Relaxed surfaces of Er4RuHg (F-43m)

Miller indices refer to the conventional cell with roughly a = 13.2 Å. A slab's termination, or an adsorbate's site, needn't be the most stable one. Unless it was free, the lattice is the bulk crystal's, which may come from another functional.

A (211) slab (64 Er, 16 Hg and 16 Ru atoms), relaxed in r2SCAN+rVV10 with the first 42 atoms held:
96
Lattice="9.3573 0 0 0 22.9205 0 0 0 25.758" pbc="T T F"
Er 1.782 14.825 11.043
Er 7.575 14.825 11.043
Er 1.771 20.547 11.037
Er 7.586 20.547 11.037
Ru 2.056 6.801 11.202
Ru 7.301 6.801 11.202
Er 2.812 0.762 11.638
Er 6.546 0.762 11.638
Er 2.897 4.275 11.687
Er 6.461 4.275 11.687
Er 2.907 10.014 11.693
Er 6.45 10.014 11.693
Hg 0 2.547 11.815
Hg 3.119 17.827 11.815
Hg 6.238 17.827 11.815
Er 0 11.915 12.072
Er 0 17.654 12.06
Er 0 8.402 12.17
Ru 4.679 2.518 12.716
Hg 4.679 15.28 12.716
Er 4.679 20.634 12.716
Ru 0 14.441 13.042
Er 0 5.266 13.372
Er 0 22.465 13.359
Er 2.897 7.185 13.744
Er 6.461 7.185 13.744
Er 2.907 12.906 13.738
Er 6.45 12.906 13.738
Ru 2.622 22.081 13.903
Ru 6.735 22.081 13.903
Er 1.867 16.043 14.339
Er 7.49 16.043 14.339
Er 1.771 2.374 14.394
Er 7.586 2.374 14.394
Er 1.782 19.556 14.388
Er 7.575 19.556 14.388
Hg 1.56 10.187 14.516
Hg 7.798 10.187 14.516
Hg 4.679 17.827 14.516
Er 4.679 4.275 14.773
Er 4.679 10.014 14.761
Er 4.679 0.762 14.871
Ru 0 6.354 7.746
Er 0 14.808 8.025
Er 0 20.298 8.166
Er 2.531 5.199 8.267
Er 6.826 5.199 8.267
Er 2.723 22.575 8.395
Er 6.634 22.575 8.395
Ru 2.642 14.592 8.657
Ru 6.715 14.592 8.657
Er 1.62 8.328 8.898
Er 7.738 8.328 8.898
Er 1.845 11.971 8.954
Er 7.512 11.971 8.954
Er 1.752 17.497 8.997
Er 7.605 17.497 8.997
Hg 1.565 2.497 9.245
Hg 7.792 2.497 9.245
Hg 4.679 10.11 9.201
Er 4.679 19.676 9.335
Er 4.679 2.361 9.473
Er 4.679 16.093 9.62
Ru 0 10.267 10.017
Hg 0 22.847 9.966
Er 0 5.364 10.134
Ru 4.679 22.236 10.095
Er 4.679 7.134 10.526
Er 4.679 12.991 10.533
Er 0 13.039 15.399
Hg 0 7.624 15.464
Er 4.679 14.72 16.009
Ru 0 17.592 15.977
Ru 4.679 6.722 16.11
Er 4.679 20.466 16.053
Er 1.837 5.312 16.276
Er 7.52 5.312 16.276
Er 1.798 22.47 16.39
Er 7.559 22.47 16.39
Ru 2.173 14.546 16.492
Ru 7.184 14.546 16.492
Hg 3.02 2.638 17.115
Hg 6.337 2.638 17.115
Hg 0 10.318 17.124
Er 2.709 17.435 17.052
Er 6.648 17.435 17.052
Er 2.718 8.51 17.155
Er 6.639 8.51 17.155
Ru 4.679 10.282 17.305
Er 2.705 12.036 17.324
Er 6.653 12.036 17.324
Er 0 2.437 17.4
Er 0 19.614 17.431
Hg 4.679 0.2 17.775
Er 0 15.376 17.77
Er 4.679 5.05 18.098

A (221) slab (80 Er, 20 Hg and 20 Ru atoms), relaxed in r2SCAN+rVV10 with the first 46 atoms held:
120
Lattice="9.3573 0 0 0 28.0718 0 0 0 26.9431" pbc="T T F"
Er 0 7.055 11.579
Ru 2.622 6.427 11.801
Ru 6.735 6.427 11.801
Er 2.907 0.969 11.852
Er 6.45 0.969 11.852
Er 2.897 25.547 11.893
Er 6.461 25.547 11.893
Hg 0 10.397 12.051
Hg 3.119 19.754 12.051
Hg 6.238 19.754 12.051
Er 0 13.728 12.201
Er 0 19.472 12.151
Er 4.679 3.921 12.686
Ru 4.679 9.854 12.77
Er 2.897 11.882 12.944
Er 6.461 11.882 12.944
Er 1.771 22.424 12.986
Er 7.586 22.424 12.986
Er 1.867 16.84 13.081
Er 7.49 16.84 13.081
Er 0 2.303 13.259
Ru 4.679 24.079 13.304
Er 4.679 7.175 13.516
Hg 0 24.953 13.521
Er 4.679 14.852 13.784
Ru 2.056 14.225 14.006
Ru 7.301 14.225 14.006
Er 1.782 5.273 14.099
Er 7.575 5.273 14.099
Er 1.771 8.767 14.057
Er 7.586 8.767 14.057
Hg 4.679 18.195 14.257
Hg 1.56 27.552 14.257
Hg 7.798 27.552 14.257
Er 4.679 21.526 14.407
Er 4.679 27.27 14.356
Er 0 11.719 14.892
Ru 0 17.652 14.975
Er 1.782 19.68 15.15
Er 7.575 19.68 15.15
Er 2.907 2.15 15.191
Er 6.45 2.15 15.191
Er 2.812 24.638 15.287
Er 6.546 24.638 15.287
Ru 0 3.805 15.509
Er 4.679 10.1 15.464
Hg 0 23.229 7.799
Hg 3.148 4.289 7.949
Hg 6.21 4.289 7.949
Er 0 26.373 7.858
Er 0 4.037 7.986
Er 1.969 7.099 8.53
Er 7.388 7.099 8.53
Er 1.93 1.227 8.619
Er 7.428 1.227 8.619
Ru 4.679 22.055 8.592
Er 2.911 24.263 8.574
Er 6.446 24.263 8.574
Ru 4.679 8.538 8.818
Er 0 14.321 8.882
Hg 0 9.349 9.28
Er 4.679 19.517 9.288
Er 4.679 27.287 9.431
Er 1.855 21.281 9.629
Er 7.503 21.281 9.629
Ru 2.048 26.657 9.553
Ru 7.31 26.657 9.553
Er 4.679 11.442 9.72
Er 1.768 17.743 9.743
Er 7.589 17.743 9.743
Hg 4.679 2.412 9.869
Er 4.679 6.143 10.041
Hg 1.628 11.9 9.97
Hg 7.73 11.9 9.97
Ru 0 2.201 10.215
Er 0 24.225 10.522
Er 1.843 4.079 10.763
Er 7.514 4.079 10.763
Ru 0 16.123 10.828
Er 2.937 9.018 10.865
Er 6.421 9.018 10.865
Er 2.841 14.608 10.907
Er 6.516 14.608 10.907
Er 4.679 22.544 11.089
Hg 4.679 17.033 11.191
Er 0 27.52 11.218
Er 0 14.964 15.633
Hg 4.679 4.653 15.763
Er 0 22.572 15.967
Er 2.866 16.566 16.149
Er 6.491 16.566 16.149
Er 0 1.054 16.417
Er 0 7.162 16.389
Hg 3.113 7.307 16.357
Hg 6.245 7.307 16.357
Er 2.986 13.033 16.391
Er 6.372 13.033 16.391
Ru 2.652 22.007 16.455
Ru 6.705 22.007 16.455
Hg 0 25.915 16.575
Er 4.679 19.646 17.046
Ru 4.679 25.504 17.312
Er 2.886 27.475 17.418
Er 6.471 27.475 17.418
Er 1.874 4.545 17.468
Er 7.483 4.545 17.468
Er 2.067 10.003 17.454
Er 7.291 10.003 17.454
Er 0 17.893 17.56
Ru 4.679 11.328 17.665
Hg 0 12.559 17.666
Ru 2.11 1.971 17.875
Ru 7.247 1.971 17.875
Er 4.679 22.86 17.91
Er 4.679 2.382 18.254
Er 1.845 24.287 18.318
Er 7.513 24.287 18.318
Er 1.713 20.765 18.457
Er 7.645 20.765 18.457
Er 0 2.013 19.487

A (531) slab (80 Er, 20 Hg and 20 Ru atoms), relaxed in r2SCAN+rVV10 with the first 47 atoms held:
120
Lattice="16.2073 0 0 -2.7012 15.9806 0 0 0 26.3308" pbc="T T F"
Er 11.834 1.347 11.128
Er 3.724 13.29 11.115
Er 10.259 4.474 11.444
Er 9.782 7.798 11.419
Hg 4.502 8.066 11.368
Er -1.029 11.828 11.447
Ru 1.187 1.405 11.597
Er 3.73 2.327 11.661
Ru 9.291 1.902 11.868
Er 13.506 14.887 11.885
Er 7.075 12.807 11.98
Er 0.656 14.846 11.962
Hg 13.506 4.109 12.114
Ru 0 9.423 12.139
Hg 7.203 9.436 12.114
Er 7.026 6.113 12.337
Er 12.85 9.354 12.265
Er 0.644 3.892 12.513
Er 6.425 0.421 12.809
Er -1.078 6.943 12.788
Er 10.161 14.372 12.832
Ru 5.729 3.708 12.851
Hg 4.502 10.806 12.859
Er 9.782 10.909 13.112
Er 14.529 1.419 13.352
Er 3.73 5.457 13.365
Hg 12.606 12.176 13.605
Er 2.156 8.583 13.681
Er 1.679 11.907 13.655
Er 7.075 15.937 13.684
Ru 9.291 5.514 13.834
Er 11.834 6.436 13.898
Er 8.104 3.016 14.122
Ru 1.187 6.011 14.105
Er 1.672 0.935 14.217
Er 11.461 2.974 14.199
Hg 5.402 8.219 14.351
Hg -0.9 13.545 14.35
Ru 8.104 13.532 14.375
Er 4.746 13.463 14.502
Er -1.078 10.223 14.574
Er 8.747 8.001 14.75
Er 14.529 4.53 15.045
Er 7.026 11.052 15.025
Er 4.759 2.501 15.069
Ru 13.833 7.817 15.088
Hg 12.606 14.915 15.096
Er 13.341 1.582 7.767
Ru -0.182 1.675 7.796
Hg 11.059 12.215 7.808
Er 4.664 13.465 7.841
Hg 7.235 1.059 8.073
Er 14.141 11.683 8.155
Er 3.168 8.577 8.289
Er 12.655 14.991 8.293
Er 10.279 6.15 8.489
Ru 3.132 11.398 8.644
Hg 4.457 2.492 8.757
Er 9.715 2.711 8.754
Er 1.116 13.207 8.874
Er 1.499 3.741 9.033
Er 1.973 0.399 9.117
Er 11.745 9.351 9.052
Er 7.184 7.718 9.17
Er 9.087 14.356 9.164
Hg 12.515 4.012 9.264
Ru 6.699 13.027 9.435
Ru -1.47 13.709 9.614
Ru 8.177 5.42 9.715
Er 8.749 10.912 9.681
Er -0.918 8.655 9.751
Er 5.396 10.664 9.79
Hg 2.597 15.762 9.87
Er 4.738 5.333 9.961
Hg 15.263 5.38 10.021
Er 15.162 1.999 10.213
Er 6.047 15.676 10.286
Ru 11.075 15.501 10.494
Er 7.072 2.979 10.62
Hg 12.605 6.782 10.575
Er 11.824 12.416 10.61
Er 2.046 10.37 10.74
Er 1.707 6.822 10.903
Er 1.71 15.018 15.415
Er 6.377 5.59 15.631
Er 11.73 9.484 15.667
Er 1.646 3.946 15.827
Er 3.657 10.577 15.773
Er 10.333 12.651 15.758
Hg 7.337 0.134 15.853
Er 9.75 15.97 15.863
Er 0.004 7.119 16.29
Er 9.742 5.003 16.397
Er 3.207 7.08 16.38
Hg 9.882 1.653 16.496
Ru 1.247 9.543 16.492
Er 15.494 1.599 16.714
Ru 3.074 1.451 16.808
Hg 13.511 12.276 16.775
Ru 9.124 10.239 16.861
Er 7.078 14.159 16.852
Er 0.619 12.135 16.957
Hg 7.155 3.085 17.12
Er 12.803 6.54 17.206
Er 6.274 8.768 17.303
Er -1.183 15.066 17.313
Ru 5.426 11.376 17.422
Er 12.48 2.941 17.532
Er -1.591 9.571 17.662
Hg 15.307 4.546 17.826
Er 3.722 13.403 17.851
Er 4.075 3.872 17.956
Ru 1.284 14.53 18.032
Er 5.328 0.744 18.117
Er 9.659 8.104 18.093
Ru 9.521 13.34 18.084
Er 11.557 14.771 18.378
Er 11.16 11.249 18.535
Er 2.792 9.841 18.677
Er 7.618 11.501 18.876

A (310) slab (80 Er, 20 Hg and 20 Ru atoms), relaxed in r2SCAN+rVV10 with the first 44 atoms held:
120
Lattice="13.2332 0 0 0 20.9235 0 0 0 25.4886" pbc="T T F"
Ru 1.454 14.393 10.905
Er 6.617 10.178 11.033
Er 11.913 14.224 10.99
Er 9.925 20.625 11.028
Hg 2.205 3.487 11.127
Hg 11.028 17.436 11.127
Er 7.937 7.112 11.402
Er 3.308 9.166 11.526
Er 0 19.623 11.541
Ru 5.163 7.197 11.572
Er 7.405 2.092 11.825
Er 12.445 2.092 11.825
Er 4.112 12.554 11.825
Er 9.121 12.554 11.825
Er 0 5.485 12.109
Er 3.308 15.942 12.123
Ru 5.163 17.912 12.078
Er 7.937 17.996 12.247
Hg 2.205 0.697 12.522
Hg 11.028 7.672 12.522
Er 9.925 4.483 12.622
Er 6.617 14.93 12.617
Ru 1.454 10.715 12.744
Er 11.913 10.884 12.66
Ru 8.071 20.67 12.997
Er 3.308 5.979 13.12
Er 0 16.455 13.125
Er 5.296 20.501 13.082
Hg 4.411 2.79 13.22
Hg 8.822 9.764 13.22
Er 1.32 13.389 13.495
Er 6.617 4.977 13.633
Er 9.925 15.443 13.619
Ru 11.779 13.474 13.664
Er 0.788 8.369 13.917
Er 5.828 8.369 13.917
Er 2.505 18.831 13.917
Er 10.728 18.831 13.917
Er 9.925 1.295 14.215
Ru 11.779 3.265 14.17
Er 6.617 11.762 14.201
Er 1.32 3.35 14.34
Hg 8.822 6.974 14.615
Hg 4.411 13.949 14.614
Er 7.481 10.339 7.709
Er 9.297 0.171 7.818
Er 12.345 10.083 7.777
Er 3.889 20.355 7.81
Er 3.26 3.252 7.924
Er 7.6 5.71 8.019
Ru 4.849 5.067 8.113
Er 13.203 13.742 8.129
Er 9.887 13.001 8.443
Er 12.075 19.28 8.421
Er 6.526 2.528 8.481
Hg 11.107 16.027 8.47
Hg 2.174 9.19 8.608
Ru 1.517 19.281 8.836
Er 13 3.815 8.904
Er 5.294 7.918 8.924
Ru 8.141 8.232 8.938
Hg 4.507 11.181 9.091
Er 3.371 14.263 9.068
Hg 8.886 18.244 9.104
Ru 11.682 0.902 9.285
Er 1.274 0.903 9.36
Er 9.862 2.913 9.504
Er 2.511 6.17 9.633
Ru 11.853 11.781 9.636
Er 6.634 13.299 9.574
Er 10.591 6.381 9.661
Er 0.827 16.773 9.714
Er 5.871 16.893 9.728
Er 6.639 20.209 10.025
Er 9.907 9.797 10.089
Er 1.315 11.666 10.19
Hg 4.38 1.337 10.319
Hg 8.745 15.357 10.414
Ru 8.101 4.522 10.453
Er 5.278 4.592 10.634
Er 0.008 8.529 10.607
Er 3.25 19.133 10.705
Er 3.369 10.728 14.712
Er 5.295 17.157 14.716
Er 0.082 0.319 14.767
Er 11.907 5.843 15.063
Er 6.609 1.874 15.198
Er 9.886 12.294 15.218
Ru 8.072 17.006 15.213
Hg 2.165 16.11 15.278
Ru 1.509 6.141 15.421
Hg 11.139 9.144 15.408
Er 7.875 19.704 15.47
Er 0.095 11.21 15.623
Er 3.329 0.689 15.782
Er 12.572 14.659 15.943
Er 3.953 4.261 16.028
Ru 5.119 19.606 15.987
Er 9.143 4.284 16.071
Er 7.326 14.569 16.106
Er 0.001 18.134 16.137
Ru 5.547 9.663 16.176
Er 8.213 9.54 16.286
Er 3.352 7.782 16.355
Hg 2.173 13.298 16.523
Hg 11.021 20.159 16.551
Ru 1.532 2.308 16.678
Ru 7.501 12.02 16.734
Er 6.45 6.785 16.769
Er 10.072 17.096 16.763
Er 11.992 2.523 16.879
Hg 8.977 1.329 17.077
Er 13.181 7.779 17.193
Er 3.263 18.411 17.196
Er 5.038 12.136 17.347
Hg 4.452 15.427 17.288
Ru 11.548 5.373 17.592
Er 6.536 17.753 17.595
Er 1.098 4.706 17.691
Er 9.931 7.114 17.808

A (210) slab (64 Er, 16 Hg and 16 Ru atoms), relaxed in r2SCAN+rVV10 with the first 35 atoms held:
96
Lattice="13.2332 0 0 -6.6166 14.7951 0 0 0 27.2444" pbc="T T F"
Er 0.788 4.439 11.488
Er 5.828 4.439 11.488
Er 1.32 9.467 11.78
Er 0 12.555 11.847
Hg 8.822 2.959 11.981
Ru -1.454 9.527 11.959
Er 6.617 7.757 12.249
Er -3.308 11.484 12.193
Ru 1.454 1.951 12.317
Er 11.913 1.771 12.377
Er 3.308 6.693 12.615
Er 4.112 0 12.968
Er 9.121 0 12.968
Hg -2.205 4.932 12.968
Hg 4.411 9.863 12.968
Er -3.308 8.103 13.32
Ru -5.163 12.844 13.618
Er 5.296 13.024 13.558
Er 3.308 3.312 13.742
Er 0 7.038 13.686
Ru 5.163 5.268 13.976
Hg 2.205 11.836 13.954
Er 6.617 2.24 14.088
Er 7.937 5.328 14.156
Er -0.788 10.357 14.447
Er 7.405 10.357 14.447
Er 1.32 0.59 14.739
Er 0 3.678 14.806
Ru 11.779 0.65 14.918
Hg 2.205 8.877 14.94
Er 9.925 2.606 15.152
Er 0 13.675 15.208
Er 5.296 7.689 15.336
Ru 8.071 7.869 15.276
Er -3.308 12.611 15.574
Er 5.069 1.348 7.57
Er 9.938 6.239 7.815
Ru 7.544 1.165 8.19
Ru -1.659 7.912 8.232
Er 1.083 8.667 8.22
Er -0.03 5.514 8.332
Hg 2.261 0.031 8.393
Er 5.992 13.112 8.537
Er 0.794 13.333 8.491
Er 8.215 3.628 8.946
Er 6.474 6.434 8.903
Ru 5.553 3.545 9.057
Er 3.366 5.445 9.158
Hg -4.378 11.877 9.306
Er 0.014 1.799 9.423
Er -1.31 10.623 9.433
Ru 1.514 10.937 9.55
Er 9.88 0.796 9.604
Hg 11.126 3.949 9.927
Er 9.117 8.834 9.897
Er 4.013 8.905 9.943
Hg -2.052 13.774 9.962
Ru 1.517 6.91 10.306
Er 3.34 2.259 10.364
Er 6.598 1.164 10.665
Er -1.327 7.118 10.702
Ru 5.267 14.247 10.713
Er 3.32 12.272 10.82
Hg 8.801 5.965 11.017
Er 6.644 11.052 11.205
Er -5.331 14.205 11.28
Hg 4.497 0.974 15.821
Er -2.462 5.922 15.829
Er 2.496 5.98 15.897
Hg 4.403 10.86 16.067
Er 3.256 14.042 16.119
Er 5.27 4.196 16.467
Er -3.289 9.239 16.621
Er 6.636 12.898 16.648
Hg 2.159 2.968 16.896
Ru 8.04 3.944 16.925
Er -0.086 8.17 17.11
Er 1.301 11.212 17.078
Ru -1.548 11.276 17.133
Er 12.49 1.349 17.381
Er 7.431 1.421 17.462
Er 7.874 6.557 17.551
Er 6.568 9.585 17.771
Hg -4.301 14.731 17.795
Er 0.002 4.857 17.965
Ru 1.545 13.63 17.976
Ru 5.047 6.554 18.051
Er 3.307 8.496 18.119
Er -1.167 13.63 18.35
Er 10.048 3.777 18.456
Hg -2.439 6.83 18.624
Hg 4.479 2.046 18.711
Er -3.906 11.705 18.697
Er 3.919 12.456 18.847
Er 3.246 5.109 19.076
Er 6.515 4.327 19.367

A (310) slab (80 Er, 20 Hg and 20 Ru atoms), relaxed in r2SCAN+rVV10 with the first 48 atoms held:
120
Lattice="13.2332 0 0 0 20.9235 0 0 0 25.7417" pbc="T T F"
Ru 1.454 14.393 10.905
Er 6.617 10.178 11.033
Er 11.913 14.224 10.99
Er 9.925 20.625 11.028
Hg 2.205 3.487 11.127
Hg 11.028 17.436 11.127
Er 7.937 7.112 11.402
Er 3.308 9.166 11.526
Er 0 19.623 11.541
Ru 5.163 7.197 11.572
Er 7.405 2.092 11.825
Er 12.445 2.092 11.825
Er 4.112 12.554 11.825
Er 9.121 12.554 11.825
Er 0 5.485 12.109
Er 3.308 15.942 12.123
Ru 5.163 17.912 12.078
Er 7.937 17.996 12.247
Hg 2.205 0.697 12.522
Hg 11.028 7.672 12.522
Er 9.925 4.483 12.622
Er 6.617 14.93 12.617
Ru 1.454 10.715 12.744
Er 11.913 10.884 12.66
Ru 8.071 20.67 12.997
Er 3.308 5.979 13.12
Er 0 16.455 13.125
Er 5.296 20.501 13.082
Hg 4.411 2.79 13.22
Hg 8.822 9.764 13.22
Er 1.32 13.389 13.495
Er 6.617 4.977 13.633
Er 9.925 15.443 13.619
Ru 11.779 13.474 13.664
Er 0.788 8.369 13.917
Er 5.828 8.369 13.917
Er 2.505 18.831 13.917
Er 10.728 18.831 13.917
Er 9.925 1.295 14.215
Ru 11.779 3.265 14.17
Er 6.617 11.762 14.201
Er 1.32 3.35 14.34
Hg 8.822 6.974 14.615
Hg 4.411 13.949 14.614
Er 0 0.284 14.709
Er 3.308 10.76 14.714
Ru 8.071 16.992 14.837
Er 5.296 17.161 14.752
Er 9.25 0.114 7.791
Er 7.631 5.365 7.804
Er 3.909 20.31 7.786
Er 3.224 3.234 7.916
Ru 4.851 5.016 8.086
Er 13.118 13.609 8.133
Er 6.421 2.327 8.413
Er 12.072 19.27 8.42
Er 9.869 13.001 8.538
Hg 11.136 16.005 8.462
Hg 2.457 9.12 8.69
Ru 1.526 19.251 8.818
Er 12.977 3.718 8.915
Er 5.554 7.785 8.87
Ru 8.345 7.623 8.958
Er 3.343 14.273 9.058
Hg 8.898 18.213 9.086
Hg 4.403 11.268 9.183
Ru 11.703 0.9 9.29
Er 1.296 0.866 9.366
Er 9.774 2.822 9.5
Er 10.56 6.205 9.649
Er 6.61 13.318 9.622
Er 2.591 6.161 9.662
Ru 11.694 11.738 9.736
Er 0.807 16.745 9.668
Er 5.859 16.879 9.726
Er 9.855 9.749 9.865
Er 6.644 20.183 10.034
Er 1.217 11.686 10.276
Hg 4.378 1.321 10.371
Ru 8.212 4.648 10.398
Hg 8.751 15.368 10.405
Er 13.202 8.584 10.505
Er 5.361 4.579 10.589
Er 3.245 19.119 10.703
Er 6.625 1.93 15.118
Er 11.906 5.835 15.078
Er 9.881 12.294 15.215
Hg 2.145 16.126 15.306
Ru 1.532 6.063 15.435
Hg 11.14 9.134 15.431
Er 7.932 19.719 15.535
Er 3.3 0.678 15.625
Er 0.069 11.21 15.626
Er 12.557 14.653 15.948
Er 7.326 14.586 16.028
Er 4.018 4.172 16.095
Er 9.094 4.28 16.113
Ru 5.243 19.623 16.096
Ru 5.539 9.667 16.163
Er 0.001 18.146 16.189
Er 3.352 7.747 16.335
Er 8.2 9.553 16.277
Hg 2.169 13.297 16.528
Hg 11.092 20.226 16.646
Ru 7.515 12.04 16.727
Er 9.986 17.108 16.665
Ru 1.556 2.233 16.802
Er 11.904 2.535 16.807
Er 6.456 6.797 16.768
Hg 8.776 1.285 17.133
Er 13.206 7.751 17.198
Er 5.045 12.136 17.339
Hg 4.454 15.409 17.278
Er 3.27 18.408 17.296
Ru 11.547 5.39 17.626
Er 6.579 17.676 17.613
Er 1.049 4.667 17.76
Er 9.938 7.143 17.79
Er 0.892 0.145 18.036
Er 5.727 0.4 17.956
